Relaxed structures from a DFT study of these cases:
- butanethiol adsorbed on Si(100)-(2×1), with one OH and one H on each dimer, and every OH on the same side of the row
- the reaction OH* + BuSH → SBu* + H2O (BuSH = butanethiol) on Si(100)-(2×1), with one OH and one H on each dimer, and every OH on the same side of the row
- the reaction BuSH → SBu* + H* (by S-H scission, opening one of the surface's Si-Si bonds; BuSH = butanethiol) on Si(100)-(2×1), with one OH and one H on each dimer, and every OH on the same side of the row

They can include metastable forms and reference structures, such as a clean host or a free molecule. Learned potentials proposed many of the starting structures, and made any amorphous part.

A slab (C4H34O4SSi56), relaxed in r2SCAN+rVV10 with the first 32 atoms held:
99
Lattice="10.8715 0 0 0 10.8715 0 0 0 32.5" pbc="T T F"
H 0.806 0.806 6.005
H 6.239 0.804 6
H 1.912 1.912 6.005
H 7.35 1.914 6
H 3.524 3.524 6.005
H 8.957 3.522 6
H 4.63 4.63 6.005
H 10.068 4.632 6
H 0.804 6.239 6
H 6.242 6.242 6.005
H 7.348 7.348 6.005
H 1.914 7.35 6
H 3.522 8.957 6
H 8.959 8.959 6.005
H 4.632 10.068 6
H 10.066 10.066 6.005
Si 0 0 6.928
Si 5.436 0 6.928
Si 2.718 2.718 6.928
Si 8.154 2.718 6.928
Si 0 5.436 6.928
Si 5.436 5.436 6.928
Si 2.718 8.154 6.928
Si 8.154 8.154 6.928
Si 4.077 1.359 8.287
Si 9.513 1.359 8.287
Si 1.359 4.077 8.287
Si 6.795 4.077 8.287
Si 4.077 6.795 8.287
Si 9.513 6.795 8.287
Si 1.359 9.513 8.287
Si 6.795 9.513 8.287
Si 2.737 -0.001 9.634
Si 8.127 0.024 9.644
Si 5.442 2.697 9.645
Si 8.195 5.413 9.647
Si 2.693 5.454 9.644
Si 0.02 8.117 9.641
Si 5.419 8.175 9.64
Si 10.851 2.743 9.654
Si 1.373 1.377 10.936
Si 4.055 4.069 10.935
Si 6.818 6.802 10.914
Si 9.506 9.497 10.906
Si 4.086 9.545 11.047
Si 6.78 1.363 11.075
Si 9.531 4.085 11.109
Si 1.355 6.778 11.084
Si 5.461 5.42 12.2
Si 0.016 10.84 12.197
Si 2.715 2.725 12.307
Si 8.162 8.153 12.262
Si 2.715 8.194 12.403
Si 8.126 2.728 12.467
Si 0.033 5.423 12.548
Si 5.44 10.865 12.487
Si 9.526 1.218 13.622
Si 4.214 6.823 13.572
Si 6.702 4.162 13.744
Si 9.438 6.854 13.749
Si 1.282 9.552 13.702
Si 4.004 1.4 13.756
Si 6.858 9.436 13.757
Si 1.382 3.919 13.851
H 3.312 5.813 14.227
Si 2.18 0.459 14.924
Si 0.379 2.07 14.914
Si 10.361 8.656 14.934
Si 4.992 3.138 15.013
Si 7.633 5.947 14.961
Si 5.92 7.659 14.973
Si 8.657 10.373 14.951
Si 2.954 4.286 15.623
H 2.523 0.089 16.334
H 5.516 2.625 16.323
H 10.747 8.307 16.332
O 10.637 2.317 16.449
H 7.997 5.562 16.358
O 8.307 0.054 16.472
O 5.446 8.124 16.483
S 2.824 6.237 16.596
H 8.891 0.765 16.77
O 2.419 3.235 16.84
H 4.694 7.598 16.803
H 0.452 2.649 17.044
H 3.104 2.694 17.245
H 2.059 8.649 17.641
H 0.368 6.888 18.13
C 2.283 5.933 18.326
H 1.864 4.93 18.377
H 10.709 9.371 18.572
C 1.267 6.986 18.749
C 1.783 8.418 18.675
H 3.171 5.97 18.962
H 1.137 10.453 19.074
C 0.757 9.433 19.16
H 2.703 8.502 19.265
H 0.965 6.76 19.779
H 0.493 9.26 20.206

A slab (C4H34O4SSi56), relaxed in r2SCAN+rVV10 with the first 32 atoms held:
99
Lattice="10.8715 0 0 0 10.8715 0 0 0 32.5" pbc="T T F"
H 0.806 0.806 6.005
H 6.239 0.804 6
H 1.912 1.912 6.005
H 7.35 1.914 6
H 3.524 3.524 6.005
H 8.957 3.522 6
H 4.63 4.63 6.005
H 10.068 4.632 6
H 0.804 6.239 6
H 6.242 6.242 6.005
H 7.348 7.348 6.005
H 1.914 7.35 6
H 3.522 8.957 6
H 8.959 8.959 6.005
H 4.632 10.068 6
H 10.066 10.066 6.005
Si 0 0 6.928
Si 5.436 0 6.928
Si 2.718 2.718 6.928
Si 8.154 2.718 6.928
Si 0 5.436 6.928
Si 5.436 5.436 6.928
Si 2.718 8.154 6.928
Si 8.154 8.154 6.928
Si 4.077 1.359 8.287
Si 9.513 1.359 8.287
Si 1.359 4.077 8.287
Si 6.795 4.077 8.287
Si 4.077 6.795 8.287
Si 9.513 6.795 8.287
Si 1.359 9.513 8.287
Si 6.795 9.513 8.287
Si 8.133 0.024 9.645
Si 5.465 2.701 9.643
Si 10.847 2.739 9.644
Si 8.171 5.405 9.641
Si 2.696 5.46 9.644
Si 0.026 8.141 9.644
Si 5.411 8.176 9.642
Si 2.73 10.846 9.644
Si 1.34 1.347 10.927
Si 4.087 4.086 10.919
Si 6.785 6.782 10.914
Si 9.523 9.526 10.927
Si 6.803 1.367 11.081
Si 9.505 4.067 11.08
Si 1.364 6.804 11.078
Si 4.07 9.51 11.076
Si 2.747 2.686 12.204
Si 8.182 8.118 12.202
Si 10.854 0.013 12.291
Si 5.429 5.444 12.267
Si 8.163 2.709 12.507
Si 10.87 5.435 12.452
Si 2.721 8.156 12.492
Si 5.441 10.868 12.454
Si 1.441 3.987 13.638
Si 6.88 9.414 13.636
Si 4.017 1.414 13.719
Si 6.73 4.152 13.734
Si 9.453 6.851 13.722
Si 1.291 9.583 13.744
Si 9.562 1.29 13.827
Si 4.141 6.738 13.777
Si 2.224 0.507 14.948
Si 0.543 2.252 14.948
Si 4.923 3.225 14.918
Si 3.182 4.9 14.918
Si 7.652 5.948 14.942
Si 5.963 7.688 14.948
Si 10.371 8.643 14.944
Si 8.603 10.297 14.963
H 5.256 2.872 16.329
H 8.027 5.583 16.344
H 10.729 8.259 16.343
H 2.603 0.156 16.35
O 2.541 5.156 16.444
O 0.216 2.825 16.485
O 5.575 8.215 16.474
O 7.899 10.461 16.451
H 0.79 3.554 16.756
H 6.159 8.916 16.795
H 7.792 2.479 17.045
H 3.063 5.684 17.056
H 8.39 0.025 17.188
H 5.848 0.954 17.5
H 10.136 1.788 18.027
C 7.908 2.614 18.124
H 8.355 3.591 18.304
H 5.938 3.314 18.463
C 5.84 1.171 18.574
H 3.826 1.966 18.569
S 9.082 1.346 18.743
C 6.564 2.49 18.824
H 3.907 0.239 18.916
H 6.39 0.353 19.05
C 4.406 1.195 19.084
H 6.692 2.646 19.901
H 4.368 1.411 20.154
